Relaxed point defects in GeBr2Ca3 (C2/m)

Each is one defect in a periodic cell, named by the atoms that it adds and removes. Nearby atoms may have rearranged, and its site needn't be the most stable one. Unless it was free, the lattice is the bulk crystal's, which may come from another functional.

One Br vacancy (Br15Ca24Ge8, charge -1), relaxed in r2SCAN:
47
Lattice="6.32 6.5618 -7.1017 -6.32 6.5618 7.1017 8.8626 6.5618 7.1152" pbc="T T T"
Br 8.981 8.615 -3.574
Ca 2.895 6.567 -1.724
Ca 6.186 8.866 -1.622
Ca 2.408 2.357 -1.53
Ca 10.021 10.74 -1.533
Ca 2.408 10.775 -1.527
Ge 0.008 2.191 0.037
Ge 3.792 4.384 -0.04
Br 0.016 6.567 -0.013
Ge 3.79 8.75 -0.036
Ge 0.008 10.945 0.035
Ge 7.578 10.911 -0.044
Br 3.784 13.128 0.01
Ca 1.393 4.214 1.527
Ca 4.864 6.566 1.494
Ca 1.391 8.921 1.524
Ca 8.964 8.954 1.541
Ca 5.162 10.747 1.504
Ca 8.633 13.128 1.494
Ca 12.793 10.827 1.63
Ca 0.906 13.129 1.719
Br -1.259 4.632 3.547
Br 2.531 6.567 3.515
Br -1.258 8.504 3.549
Br 2.666 11.08 3.531
Br 6.332 8.575 3.557
Br 10.006 11.076 3.583
Br 6.334 13.124 3.557
Br 9.996 15.177 3.582
Ca -0.131 10.829 5.477
Ca 0.179 6.567 5.558
Ca 7.799 6.568 5.618
Ca 3.703 8.954 5.57
Ca 7.498 10.747 5.608
Ca 4.032 13.126 5.617
Ca 7.501 15.51 5.608
Br 5.041 6.566 7.03
Ge 1.259 8.784 7.059
Ge 5.086 10.91 7.157
Br 1.301 13.128 7.182
Ge 5.086 15.344 7.151
Ca -1.157 8.948 8.604
Ca 2.642 10.74 8.645
Ca 6.474 8.865 8.737
Ca 6.162 13.129 8.656
Br 0.012 11.119 10.656
Br 3.812 13.127 10.7

One Ge vacancy (Br16Ca24Ge7, charge -4, atomic moments summing to 0.6 μB), relaxed in r2SCAN:
47
Lattice="6.32 6.5618 -7.1017 -6.32 6.5618 7.1017 8.8626 6.5618 7.1152" pbc="T T T"
Br 5.183 6.158 -3.351
Ca 6.183 9.011 -1.819
Ca 2.365 10.837 -1.579
Ca 2.705 6.526 -1.518
Ca 9.986 10.668 -1.533
Ca 1.823 2.393 -1.202
Ge 3.789 8.776 -0.141
Br -0.001 6.729 0.007
Ge 7.593 10.841 0.002
Ge 3.655 4.276 0.072
Br 3.874 13.064 0.185
Ca 4.77 6.549 1.439
Ca 1.389 9.041 1.457
Ca 5.196 10.666 1.525
Ca 8.66 13.058 1.524
Ca 12.809 10.826 1.594
Ca 1.08 13.245 1.669
Ca 1.319 4.159 1.821
Ca 8.991 8.982 1.797
Br -0.953 8.699 3.431
Br 10.465 11.572 3.356
Br 2.46 6.669 3.482
Br 5.84 8.379 3.475
Br 2.611 11.077 3.537
Br 6.44 13.215 3.639
Br 3.058 14.926 3.624
Br 9.827 15.259 3.679
Br -1.643 5.032 3.766
Ca 7.555 10.716 5.295
Ca 7.795 6.692 5.439
Ca 0.209 6.493 5.572
Ca 3.712 8.874 5.556
Ca -0.212 10.649 5.634
Ca 4.103 13.102 5.665
Ca 7.481 15.599 5.653
Br 5.002 6.5 6.945
Ge 5.215 10.832 7.038
Ge 1.273 8.702 7.097
Br 1.272 13.047 7.095
Ge 8.859 17.69 7.116
Ge 5.074 15.339 7.241
Ca 7.046 8.947 8.311
Ca 2.755 10.641 8.569
Ca 6.148 13.09 8.627
Ca -1.155 8.88 8.65
Br 3.646 12.721 10.439
Br -0.065 11.077 10.669

One Ge vacancy (Br16Ca24Ge7, charge -2, atomic moments summing to 0.5 μB), relaxed in r2SCAN:
47
Lattice="6.32 6.5618 -7.1017 -6.32 6.5618 7.1017 8.8626 6.5618 7.1152" pbc="T T T"
Br 5.026 6.273 -3.474
Ca 6.186 8.958 -1.701
Ca 2.653 6.531 -1.552
Ca 2.385 10.799 -1.59
Ca 10.057 10.704 -1.489
Ca 1.824 2.367 -1.271
Ge 3.769 8.747 -0.116
Ge 3.633 4.274 -0.001
Br -0.001 6.69 0.007
Ge 7.594 10.893 -0.008
Ge 0 11.114 0
Br 3.756 13.14 0.038
Ca 4.755 6.524 1.453
Ca 1.364 9.031 1.474
Ca 5.136 10.703 1.483
Ca 8.667 13.124 1.517
Ca 1.304 4.199 1.706
Ca 8.989 8.949 1.69
Ca 1.085 13.23 1.67
Br 10.265 11.393 3.445
Br 2.469 6.496 3.535
Br 5.86 8.469 3.467
Br -1 8.646 3.452
Br 2.583 11.109 3.545
Br 6.41 13.038 3.571
Br 3.036 15.025 3.635
Br -1.433 4.852 3.677
Br 9.866 15.2 3.66
Ca 7.787 6.67 5.441
Ca 7.566 10.754 5.403
Ca 0.198 6.569 5.582
Ca 3.735 8.912 5.582
Ca -0.212 10.696 5.574
Ca 4.119 13.081 5.65
Ca 7.506 15.589 5.64
Br 5.114 6.578 7.081
Ge 1.276 8.768 7.1
Ge 5.235 10.835 7.108
Br 1.274 13.064 7.1
Ge 5.095 15.312 7.221
Ca 7.043 8.921 8.381
Ca -1.18 8.913 8.622
Ca 2.761 10.691 8.631
Ca 6.201 13.096 8.662
Ca 6.476 17.359 8.7
Br 3.807 12.828 10.571
Br -0.035 11.112 10.665

One Ge vacancy (Br16Ca24Ge7, charge -3, atomic moments summing to 0.8 μB), relaxed in r2SCAN:
47
Lattice="6.32 6.5618 -7.1017 -6.32 6.5618 7.1017 8.8626 6.5618 7.1152" pbc="T T T"
Br 5.128 6.201 -3.38
Ca 6.164 8.959 -1.752
Ca 2.374 10.829 -1.592
Ca 2.678 6.514 -1.536
Ca 10.047 10.684 -1.485
Ca 1.841 2.367 -1.217
Ge 3.759 8.757 -0.133
Ge 3.649 4.277 0.043
Br 0 6.718 0.005
Ge 7.591 10.859 -0.009
Ge -0.002 11.149 0.001
Br 3.86 13.084 0.144
Ca 4.756 6.537 1.447
Ca 1.366 9.041 1.464
Ca 5.147 10.677 1.482
Ca 8.678 13.107 1.499
Ca 1.29 4.157 1.737
Ca 9.004 8.947 1.731
Ca 1.098 13.258 1.68
Br -0.973 8.686 3.441
Br 10.358 11.506 3.379
Br 2.445 6.545 3.52
Br 5.848 8.437 3.456
Br 2.61 11.087 3.536
Br 6.437 13.103 3.594
Br 3.036 15.001 3.648
Br -1.519 4.969 3.74
Br 9.842 15.243 3.67
Ca 7.777 6.701 5.429
Ca 7.577 10.713 5.37
Ca 0.186 6.553 5.603
Ca 3.724 8.897 5.566
Ca -0.217 10.673 5.613
Ca 7.503 15.598 5.646
Ca 4.111 13.094 5.656
Br 5.017 6.52 6.99
Ge 1.276 8.745 7.102
Ge 5.219 10.838 7.067
Br 1.271 13.065 7.095
Ge 5.103 15.32 7.234
Ca 7.03 8.918 8.318
Ca -1.165 8.902 8.646
Ca 2.764 10.669 8.596
Ca 6.176 13.079 8.644
Ca 6.485 17.38 8.705
Br 3.712 12.77 10.475
Br -0.06 11.088 10.672

One Ge vacancy (Br16Ca24Ge7, charge +1, atomic moments summing to 0.3 μB), relaxed in r2SCAN:
47
Lattice="6.32 6.5618 -7.1017 -6.32 6.5618 7.1017 8.8626 6.5618 7.1152" pbc="T T T"
Br 4.991 6.516 -3.56
Br 8.933 8.565 -3.555
Ca 2.373 2.349 -1.659
Ca 6.211 8.939 -1.559
Ca 2.691 6.561 -1.532
Ca 10.019 10.746 -1.532
Ca 2.433 10.781 -1.54
Ge 3.663 4.286 -0.009
Br 0.005 6.507 0.004
Ge 3.782 8.75 -0.012
Ge 7.593 10.925 0.001
Ca 4.812 6.524 1.506
Ca 8.978 8.93 1.548
Ca 1.378 9.007 1.531
Ca 5.17 10.744 1.539
Ca 8.657 13.122 1.536
Ca 1.321 4.138 1.623
Ca 1.033 13.229 1.572
Br 2.507 6.522 3.538
Br -1.274 8.604 3.54
Br 10.138 11.15 3.541
Br -1.313 4.633 3.596
Br 6.264 8.557 3.56
Br 2.508 11.148 3.57
Br 6.373 13.071 3.581
Br 10.129 15.154 3.576
Ca 7.81 6.624 5.498
Ca 7.569 10.671 5.514
Ca 0.207 6.564 5.579
Ca 3.709 8.907 5.573
Ca -0.147 10.728 5.576
Ca 4.061 13.079 5.592
Ca 7.498 15.552 5.574
Br -2.604 6.614 7.111
Br 5.146 6.608 7.113
Ge 1.273 8.767 7.108
Ge 5.209 10.843 7.115
Br 1.275 13.081 7.098
Ge 5.088 15.308 7.111
Ge 8.864 17.635 7.106
Ca -1.163 8.911 8.641
Ca 2.705 10.729 8.632
Ca 6.175 13.121 8.636
Ca 6.436 17.34 8.637
Ca 6.512 8.911 8.768
Br 0.02 11.141 10.637
Br 3.845 13.067 10.629

One Ge vacancy (Br16Ca24Ge7, charge -1, atomic moments summing to 0.8 μB), loosely relaxed in r2SCAN:
47
Lattice="6.32 6.5618 -7.1017 -6.32 6.5618 7.1017 8.8626 6.5618 7.1152" pbc="T T T"
Br 5.045 6.377 -3.484
Ca 6.201 8.923 -1.633
Ca 2.409 10.783 -1.557
Ca 2.074 2.396 -1.528
Ca 2.668 6.536 -1.531
Ca 10.028 10.706 -1.527
Ge 3.78 8.744 -0.053
Ge 3.649 4.283 0.012
Ge 7.591 10.899 0.002
Ca 4.767 6.523 1.511
Ca 1.355 8.987 1.5
Ca 5.154 10.702 1.532
Ca 8.687 13.122 1.51
Ca 1.21 4.149 1.559
Ca 8.98 8.93 1.647
Ca 1.029 13.24 1.585
Br 10.314 11.329 3.436
Br 2.405 6.488 3.492
Br -1.219 8.637 3.53
Br 2.581 11.123 3.526
Br 2.861 15.04 3.549
Br 6.002 8.467 3.562
Br 6.459 13.067 3.611
Br 10.094 15.197 3.574
Br -1.454 4.769 3.663
Ca 7.835 6.679 5.522
Ca 7.668 10.711 5.531
Ca 0.179 6.56 5.594
Ca 3.72 8.921 5.571
Ca -0.189 10.714 5.592
Ca 4.101 13.092 5.593
Ca 7.508 15.552 5.608
Br -2.586 6.593 7.128
Br 5.134 6.596 7.086
Ge 1.275 8.76 7.102
Ge 5.23 10.847 7.092
Br 1.276 13.077 7.103
Br 8.86 13.234 7.115
Ge 8.866 17.631 7.109
Ge 5.083 15.312 7.164
Ca -1.168 8.919 8.637
Ca 6.779 8.948 8.641
Ca 2.74 10.716 8.612
Ca 6.191 13.108 8.641
Ca 6.46 17.351 8.665
Br 3.815 12.928 10.59
Br -0.04 11.117 10.682

One interstitial Br atom (Br17Ca24Ge8, charge +1), loosely relaxed in r2SCAN:
49
Lattice="6.32 6.5618 -7.1017 -6.32 6.5618 7.1017 8.8626 6.5618 7.1152" pbc="T T T"
Br 5.112 6.489 -3.601
Br 8.885 8.532 -3.57
Ca 9.972 11.057 -1.787
Ca 2.899 6.503 -1.578
Ca 6.303 8.866 -1.568
Ca 2.441 2.39 -1.517
Ca 2.496 10.74 -1.536
Ge 3.878 8.769 -0.052
Ge 0.013 2.219 0.049
Ge 3.932 4.303 -0.004
Ge 7.746 10.832 -0.01
Br 3.855 13.079 -0.01
Br 0.56 6.283 0.064
Ca 1.369 8.865 1.39
Ca 4.895 6.561 1.47
Ca 5.204 10.732 1.507
Ca 1.108 13.11 1.507
Ca 1.541 4.087 1.581
Ca 8.735 13.089 1.553
Ca 8.691 8.887 1.875
Br 2.491 6.626 3.472
Br 2.573 11.072 3.504
Br 10.206 15.138 3.511
Br -1.271 4.531 3.603
Br -1.39 8.55 3.559
Br 6.221 8.673 3.631
Br 10.083 11.138 3.622
Br 6.341 13.22 3.584
Ca 7.747 15.875 5.074
Ca -0.051 10.667 5.511
Ca 0.237 6.508 5.56
Ca 3.708 8.965 5.554
Ca 3.969 13.158 5.59
Ca 7.737 6.676 5.659
Ca 7.59 10.96 5.768
Ge 8.891 17.536 7.026
Br 5.084 6.616 7.128
Ge 1.314 8.663 7.088
Ge 5.036 10.952 7.146
Br 1.253 13.078 7.066
Br 6.762 14.459 7.085
Ge 4.405 15.663 7.119
Ca -1.107 8.839 8.595
Ca 2.587 10.738 8.561
Ca 6.437 17.254 8.551
Ca 6.462 8.944 8.676
Ca 5.84 12.863 9.027
Br -0.046 11.266 10.605
Br 3.578 13.151 10.717

One interstitial Ge atom (Br16Ca24Ge9, charge +2), relaxed in r2SCAN:
49
Lattice="6.32 6.5618 -7.1017 -6.32 6.5618 7.1017 8.8626 6.5618 7.1152" pbc="T T T"
Br 5.068 6.476 -3.506
Br 8.755 8.545 -3.479
Ca 2.594 6.456 -1.597
Ca 6.099 8.851 -1.56
Ca 2.422 2.372 -1.55
Ca 9.902 10.671 -1.524
Ca 2.681 11.272 -1.535
Ge 1.219 8.887 -0.768
Br 11.404 12.974 -0.143
Ge 3.759 4.359 0.016
Br 7.493 6.545 0.015
Ge 7.435 10.824 -0.005
Ge 3.555 8.843 0.057
Ge 0.066 10.823 0.13
Br 3.839 13.218 0.201
Br -0.121 6.196 0.353
Ca 4.806 6.522 1.519
Ca 8.62 13.054 1.454
Ca 1.383 4.033 1.569
Ca 8.852 8.863 1.555
Ca 12.635 10.693 1.571
Ca 5.156 10.821 1.685
Ca 1.096 13.149 1.681
Ca 1.351 8.926 2.148
Br 10.347 14.845 3.024
Br 6.28 8.493 3.498
Br 6.313 13.167 3.534
Br -1.365 4.475 3.635
Br 2.579 6.53 3.589
Br -1.344 8.573 3.565
Br 10.074 10.985 3.56
Br 2.578 11.174 3.6
Ca 7.744 6.464 5.537
Ca 7.308 15.396 5.541
Ca 0.178 6.52 5.558
Ca 3.73 8.858 5.554
Ca 7.52 10.689 5.598
Ca -0.139 10.775 5.602
Ca 3.958 13.083 5.604
Ge 1.26 8.711 7.006
Ge 5.077 10.884 7.037
Ge 8.88 8.567 7.081
Ge 4.978 15.286 7.153
Ca 6.414 8.849 8.569
Ca 2.71 10.604 8.624
Ca 6.072 13.047 8.627
Ca -1.066 8.98 8.653
Br 0.082 11.035 10.654
Br 3.796 13.014 10.694

One interstitial Ge atom (Br16Ca24Ge9, charge +4), relaxed in r2SCAN:
49
Lattice="6.32 6.5618 -7.1017 -6.32 6.5618 7.1017 8.8626 6.5618 7.1152" pbc="T T T"
Br 5.043 6.559 -3.568
Br 8.907 8.532 -3.504
Ca 9.927 10.878 -1.68
Ca 6.224 8.869 -1.567
Ca 2.52 10.736 -1.567
Ca 2.73 6.531 -1.502
Ge 0.011 2.025 -0.002
Ge 3.806 4.345 0.009
Br 0.158 6.189 -0.045
Ge 3.791 8.76 0.009
Ge 7.642 10.827 -0.002
Br 3.782 13.035 0.069
Ca 4.883 6.552 1.524
Ca 8.634 13.089 1.534
Ca 1.404 4.068 1.568
Ca 1.408 8.789 1.605
Ca 8.922 8.863 1.6
Ca 5.187 10.717 1.566
Ca 1.131 13.098 1.614
Ca 12.449 11.305 1.687
Br 6.388 8.592 3.498
Br 2.427 11.066 3.543
Br 10.123 11.077 3.524
Br 6.258 13.089 3.527
Br 10.206 15.16 3.548
Br -1.279 4.453 3.567
Br 2.527 6.598 3.584
Br -1.305 8.449 3.808
Ca 7.511 15.49 4.732
Ca 7.695 6.655 5.421
Ca 3.623 8.977 5.529
Ca 0.198 6.548 5.609
Ca -3.838 8.852 5.556
Ca -0.107 10.717 5.554
Ca 7.526 10.669 5.556
Ca 3.98 13.064 5.557
Br 4.972 6.628 6.953
Ge 8.752 17.482 7.045
Ge 5.1 10.939 7.063
Br 1.324 13.135 7.085
Ge 5.137 15.427 7.069
Ge 1.27 8.779 7.211
Ge 7.435 15.595 7.575
Ca -1.217 8.886 8.636
Ca 6.451 8.948 8.649
Ca 2.689 10.844 8.603
Ca 6.252 13.012 8.707
Br 3.787 13.057 10.631
Br -0.12 11.217 10.664

One interstitial Ca atom (Br16Ca25Ge8, charge +2), relaxed in r2SCAN:
49
Lattice="6.32 6.5618 -7.1017 -6.32 6.5618 7.1017 8.8626 6.5618 7.1152" pbc="T T T"
Br 5.062 6.567 -3.567
Br 8.88 8.572 -3.599
Ca 2.552 2.471 -1.557
Ca 2.279 10.796 -1.589
Ca 2.797 6.583 -1.496
Ca 6.113 9.037 -1.543
Ca 9.94 10.67 -1.448
Br 7.659 6.751 -0.436
Ge 0.169 2.187 -0.094
Br 0.051 6.559 -0.054
Ge 3.693 8.889 -0.027
Ge 3.989 4.447 0.127
Ge 7.545 10.96 0.071
Br 11.341 13.156 0.057
Ca 1.401 4.176 1.542
Ca 8.925 8.88 1.536
Ca 1.242 8.986 1.485
Ca 12.666 10.776 1.522
Ca 1.066 13.096 1.505
Ca 5.127 10.777 1.582
Ca 8.668 13.099 1.578
Ca 4.385 6.921 1.75
Br -1.172 4.543 3.49
Br 6.288 8.523 3.511
Br 6.284 13.115 3.519
Br 2.264 6.756 3.622
Br -1.338 8.542 3.594
Br 2.504 11.061 3.554
Br 10.217 11.098 3.586
Br 10.265 14.962 3.621
Br 5.99 4.675 3.934
Ca -0.119 10.699 5.233
Ca 7.681 10.739 5.454
Ca 7.771 6.6 5.568
Ca 3.697 8.932 5.585
Ca 4.071 13.051 5.582
Ca 7.414 15.484 5.598
Ca 0.167 6.572 5.668
Br -2.565 6.521 6.988
Ge 5.301 10.847 6.984
Ge 8.765 17.527 7.1
Ge 5.038 15.251 7.162
Ge 1.255 8.896 7.26
Ca 0.301 11.341 8.328
Ca 6.666 8.852 8.584
Ca 6.214 13.071 8.596
Ca -1.376 8.581 8.674
Ca 3.309 10.392 8.783
Br 3.633 12.85 10.493

One interstitial Ca atom (Br16Ca25Ge8, charge +1, atomic moments summing to 0.3 μB), loosely relaxed in r2SCAN:
49
Lattice="6.32 6.5618 -7.1017 -6.32 6.5618 7.1017 8.8626 6.5618 7.1152" pbc="T T T"
Br 4.985 6.503 -3.684
Br 8.832 8.63 -3.658
Ca 2.801 6.553 -1.522
Ca 6.096 9.082 -1.53
Ca 2.376 10.782 -1.534
Ca 9.879 10.645 -1.411
Ge 3.712 8.821 0.005
Ge 3.972 4.441 0.093
Br 3.793 13.106 0.061
Ge 7.53 10.927 0.165
Ca 1.028 13.098 1.449
Ca 1.364 4.127 1.457
Ca 8.847 8.655 1.52
Ca 1.217 8.982 1.452
Ca 12.659 10.793 1.473
Ca 5.089 10.735 1.631
Ca 8.7 13.115 1.61
Ca 4.322 6.843 1.82
Br -1.083 4.494 3.465
Br -1.231 8.582 3.538
Br 2.496 11.017 3.5
Br 10.228 11.119 3.583
Br 6.328 13.139 3.571
Br 10.334 14.988 3.596
Br 2.218 6.748 3.686
Br 6.009 8.598 3.661
Br 5.794 4.474 3.837
Ca -0.129 10.68 5.247
Ca 7.824 6.545 5.335
Ca 7.607 10.734 5.437
Ca -3.778 8.968 5.51
Ca 4.087 13.038 5.589
Ca 7.365 15.478 5.554
Ca 3.667 8.978 5.661
Ca 0.179 6.601 5.787
Br 1.265 13.249 6.248
Ge 8.967 8.71 6.934
Br 8.911 13.116 7.02
Ge 8.76 17.516 7.001
Br 5.009 6.568 7.092
Ge 5.269 10.886 7.068
Ge 5.009 15.237 7.176
Ge 1.269 8.945 7.339
Ca 0.392 11.528 8.281
Ca 6.623 8.814 8.543
Ca 6.284 13.098 8.609
Ca -1.336 8.733 8.769
Ca 3.283 10.605 8.957
Br 4.339 13.065 10.86

Br in place of one Ca atom (Br17Ca23Ge8, charge +1), relaxed in r2SCAN:
48
Lattice="6.32 6.5618 -7.1017 -6.32 6.5618 7.1017 8.8626 6.5618 7.1152" pbc="T T T"
Br 5.01 6.529 -3.448
Br 8.931 8.417 -3.41
Ca 6.181 8.99 -1.561
Ca 2.458 10.737 -1.57
Ca 9.929 10.84 -1.546
Ca 2.745 6.219 -1.287
Br 7.65 6.633 -0.052
Ge 4.496 3.893 0.047
Ge 3.744 8.625 -0.004
Ge 7.537 11.009 -0.011
Ge -0.051 1.436 0.124
Br 3.843 12.985 0.139
Br 11.193 13.211 0.148
Br 1.333 4.286 0.435
Ca 1.287 8.979 1.417
Ca 8.984 9.019 1.528
Ca 5.179 10.642 1.549
Ca 4.935 6.498 1.559
Ca 12.679 10.922 1.571
Ca 8.499 13.208 1.564
Ca 1.35 13.02 1.89
Br -1.048 8.57 3.384
Br 6.458 8.627 3.454
Br 9.996 15.31 3.52
Br 2.652 10.939 3.566
Br 6.299 12.934 3.572
Br -1.505 4.557 3.666
Br 10.13 11.066 3.659
Br 2.823 6.714 3.772
Ca 7.645 6.565 5.174
Ca 0.083 10.895 5.171
Ca 0.162 6.598 5.507
Ca 4.102 13.161 5.642
Ca 7.439 15.829 5.553
Ca 3.586 8.95 5.687
Ca 7.733 10.57 5.814
Ca -3.866 8.747 5.905
Br 8.669 13.614 6.76
Ge 0.942 8.995 7.149
Ge 5.174 10.881 7.13
Ge 5.09 15.439 7.107
Ge 8.833 17.937 7.123
Ca 2.679 10.891 8.64
Ca 6.256 13.188 8.578
Ca 6.372 8.859 8.789
Ca -1.198 8.59 9.075
Br 3.791 13.17 10.54
Br -0.001 11.117 10.61

Br in place of one Ca atom (Br17Ca23Ge8, charge -3), relaxed in r2SCAN:
48
Lattice="6.32 6.5618 -7.1017 -6.32 6.5618 7.1017 8.8626 6.5618 7.1152" pbc="T T T"
Br 5.078 6.813 -3.603
Ca 9.77 10.623 -1.765
Ca 6.099 9.185 -1.707
Ca 2.727 6.56 -1.52
Ca 2.28 10.745 -1.456
Ca 2.387 2.499 -1.436
Ge 3.933 4.425 -0.131
Ge 3.78 8.793 -0.028
Ge 7.569 10.924 0.11
Br 11.385 13.135 0.091
Ca 4.942 6.579 1.415
Ca 1.371 8.852 1.531
Ca 8.918 8.876 1.506
Ca 5.139 10.767 1.54
Ca 12.653 10.774 1.525
Ca 8.686 13.104 1.531
Ca 1.071 13.204 1.459
Br 3.059 14.588 3.325
Br 1.179 4.262 3.398
Br -1.09 8.404 3.443
Br 6.436 8.618 3.448
Br 2.513 10.956 3.536
Br 10.209 11.151 3.513
Br -2.105 4.588 3.613
Br 6.514 13.04 3.634
Br 9.991 15.161 3.579
Br 3.046 7.007 3.656
Ca 0.397 6.44 5.385
Ca -0.018 10.702 5.475
Ca 7.757 6.548 5.552
Ca 3.76 8.952 5.617
Ca 7.541 10.76 5.562
Ca 4.063 13.073 5.552
Ca 7.473 15.485 5.571
Br -2.517 6.561 6.978
Ge 8.832 8.718 7.005
Br 1.31 13.119 6.971
Br 8.836 13.176 6.97
Ge 1.304 8.689 7.062
Ge 5.104 10.938 7.086
Ge 5.008 15.348 7.058
Ge 8.776 17.48 7.191
Ca -1.167 8.949 8.501
Ca 6.538 8.972 8.618
Ca 2.644 10.738 8.588
Ca 6.142 13.149 8.583
Br 3.528 13.083 10.449
Br 0.014 11.065 10.61

Br in place of one Ca atom (Br17Ca23Ge8, charge -2, atomic moments summing to 0.4 μB), relaxed in r2SCAN:
48
Lattice="6.32 6.5618 -7.1017 -6.32 6.5618 7.1017 8.8626 6.5618 7.1152" pbc="T T T"
Br 4.623 6.696 -3.873
Br 8.082 7.565 -3.067
Ca 2.594 6.569 -1.669
Ca 6.126 8.992 -1.522
Ca 2.406 10.697 -1.537
Ca 9.99 10.867 -1.362
Ge 3.899 4.299 -0.548
Ge 0.147 2.303 -0.125
Ge 3.741 8.632 -0.025
Ge -0.013 10.951 0.03
Ge 7.498 10.978 0.037
Br 3.787 13.082 -0.022
Br 7.524 6.54 0.335
Ca 1.049 13.197 1.421
Ca 4.579 6.277 1.505
Ca 1.328 8.864 1.498
Ca 5.078 10.649 1.543
Ca 8.872 8.968 1.573
Ca 12.775 10.805 1.59
Ca 8.555 13.182 1.557
Br 3.385 3.815 2.987
Br -1.176 8.45 3.436
Br 2.704 10.834 3.462
Br 9.907 11.21 3.488
Br 6.197 13.254 3.528
Br 2.518 7.049 3.622
Br 6.327 8.654 3.558
Br 9.978 15.198 3.565
Br -1.489 4.528 3.666
Ca -3.906 8.838 5.29
Ca 0.227 6.589 5.505
Ca 7.531 10.824 5.518
Ca 0.145 10.858 5.464
Ca 7.877 6.627 5.556
Ca 3.757 8.952 5.566
Ca 7.417 15.579 5.56
Ca 3.973 13.159 5.659
Br 8.784 13.228 6.899
Br 5.089 6.631 7.053
Ge 1.303 8.793 7.063
Ge 5.109 10.966 7.091
Ge 5.022 15.361 7.197
Ca -1.21 8.932 8.38
Ca 6.62 9.054 8.584
Ca 2.687 10.751 8.648
Ca 6.218 13.129 8.614
Br 0.465 11.238 10.65
Br 3.927 13.075 10.663

Ge in place of one Ca atom (Br16Ca23Ge9, charge +2), relaxed in r2SCAN:
48
Lattice="6.32 6.5618 -7.1017 -6.32 6.5618 7.1017 8.8626 6.5618 7.1152" pbc="T T T"
Br 5.065 6.557 -3.493
Br 8.978 8.389 -3.514
Ca 6.202 8.97 -1.571
Ca 9.965 10.741 -1.589
Ca 2.618 6.623 -1.522
Ca 2.439 10.738 -1.53
Ge 0.063 2.134 0.028
Ge 3.786 4.272 0.028
Br 7.517 6.544 0.025
Ge 3.793 8.719 0.021
Ge 0.002 11.03 0.022
Ge 7.58 10.951 -0.013
Ge 1.609 3.749 0.541
Ca 1.378 8.926 1.542
Ca 8.956 8.967 1.536
Ca 12.711 10.817 1.546
Ca 8.643 13.126 1.535
Ca 4.848 6.64 1.634
Ca 5.202 10.733 1.551
Ca 1.189 13.057 1.667
Br 10.147 15.155 3.547
Br 6.44 8.624 3.61
Br -1.263 8.655 3.582
Br 2.473 11.036 3.603
Br 10.146 11.085 3.607
Br 6.334 13.075 3.562
Br -1.522 4.594 3.656
Br 2.706 6.736 3.698
Ca -3.763 8.673 5.287
Ca 7.696 6.498 5.532
Ca 0.234 6.552 5.527
Ca -0.006 10.787 5.528
Ca 3.664 8.921 5.608
Ca 7.486 10.89 5.582
Ca 3.999 13.149 5.608
Ca 7.449 15.565 5.576
Br 8.799 13.301 6.982
Br -2.533 6.565 7.105
Ge 5.092 10.917 7.128
Ge 5.062 15.354 7.127
Br 5.109 6.647 7.169
Ge 1.173 8.802 7.151
Ca 2.625 10.784 8.649
Ca 6.168 13.15 8.627
Ca -1.18 8.771 8.775
Ca 6.375 9.022 8.788
Br -0.036 11.138 10.634
Br 3.721 13.199 10.664

Ge in place of one Ca atom (Br16Ca23Ge9, charge -2), relaxed in r2SCAN:
48
Lattice="6.32 6.5618 -7.1017 -6.32 6.5618 7.1017 8.8626 6.5618 7.1152" pbc="T T T"
Br 4.91 6.856 -3.668
Br 8.586 8.085 -3.02
Ca 2.595 6.592 -1.586
Ca 9.884 10.652 -1.632
Ca 6.137 8.885 -1.502
Ca 2.404 10.738 -1.481
Ge 3.945 4.33 -0.527
Ge 0.171 2.442 -0.137
Ge 7.554 10.897 0.025
Ge 3.726 8.684 0.05
Ge 0.024 11.109 0.124
Br 11.463 13.202 0.098
Br 7.523 6.499 0.24
Ge 2.216 3.424 1.116
Ca 4.587 6.318 1.462
Ca 1.305 13.473 1.472
Ca 1.327 8.947 1.551
Ca 8.93 8.939 1.599
Ca 5.149 10.662 1.574
Ca 12.75 10.897 1.622
Ca 8.606 13.101 1.56
Br -1.048 8.4 3.447
Br 10.018 11.229 3.515
Br 6.164 13.048 3.511
Br 6.394 8.634 3.614
Br 2.621 10.93 3.588
Br -1.532 4.542 3.704
Br 9.929 15.228 3.655
Br 2.814 6.719 3.818
Ca -3.774 8.778 5.389
Ca 0.284 6.526 5.532
Ca 0.127 10.72 5.477
Ca 7.464 10.922 5.518
Ca 7.883 6.752 5.684
Ca 3.756 8.899 5.669
Ca 4.011 13.107 5.739
Ca 7.471 15.688 5.659
Br 8.762 13.286 6.907
Br -2.422 6.446 6.963
Ge 1.286 8.728 7.141
Ge 5.104 10.935 7.185
Ge 5.062 15.391 7.206
Ca -1.322 8.925 8.449
Ca 6.681 9.094 8.67
Ca 2.649 10.711 8.69
Ca 6.212 13.15 8.654
Br -0.131 11.047 10.64
Br 3.773 13.119 10.65

Ge in place of one Ca atom (Br16Ca23Ge9, charge +1, atomic moments summing to 0.5 μB), relaxed in r2SCAN:
48
Lattice="6.32 6.5618 -7.1017 -6.32 6.5618 7.1017 8.8626 6.5618 7.1152" pbc="T T T"
Br 5.072 6.577 -3.504
Br 8.998 8.362 -3.505
Ca 6.197 8.966 -1.567
Ca 9.966 10.74 -1.59
Ca 2.626 6.61 -1.527
Ca 2.433 10.742 -1.526
Ge 0.088 2.194 -0.027
Ge 3.743 4.281 -0.024
Br 7.522 6.534 0.018
Ge 3.789 8.717 0.02
Ge 7.581 10.943 -0.011
Ge 0.007 11.002 0.022
Ge 1.578 3.819 0.858
Ca 1.363 8.912 1.538
Ca 8.95 8.947 1.533
Ca 5.191 10.73 1.546
Ca 12.732 10.795 1.537
Ca 8.649 13.127 1.529
Ca 4.827 6.591 1.606
Ca 1.156 13.093 1.618
Br 10.165 15.156 3.533
Br -1.261 8.605 3.562
Br 6.431 8.615 3.595
Br 2.462 11.034 3.592
Br 10.133 11.106 3.587
Br 6.334 13.079 3.553
Br -1.528 4.575 3.667
Br 2.72 6.74 3.709
Ca -3.833 8.798 5.378
Ca 0.23 6.553 5.531
Ca 7.768 6.543 5.567
Ca 3.668 8.925 5.606
Ca -0.068 10.752 5.551
Ca 7.493 10.874 5.568
Ca 4.001 13.13 5.603
Ca 7.454 15.563 5.575
Br 8.799 13.274 6.942
Br -2.533 6.567 7.108
Ge 1.196 8.786 7.15
Ge 5.099 10.92 7.117
Ge 5.054 15.346 7.121
Br 5.117 6.629 7.161
Ca 2.641 10.775 8.642
Ca 6.168 13.145 8.632
Ca -1.19 8.82 8.729
Ca 6.436 9.024 8.745
Br -0.029 11.138 10.648
Br 3.751 13.18 10.645
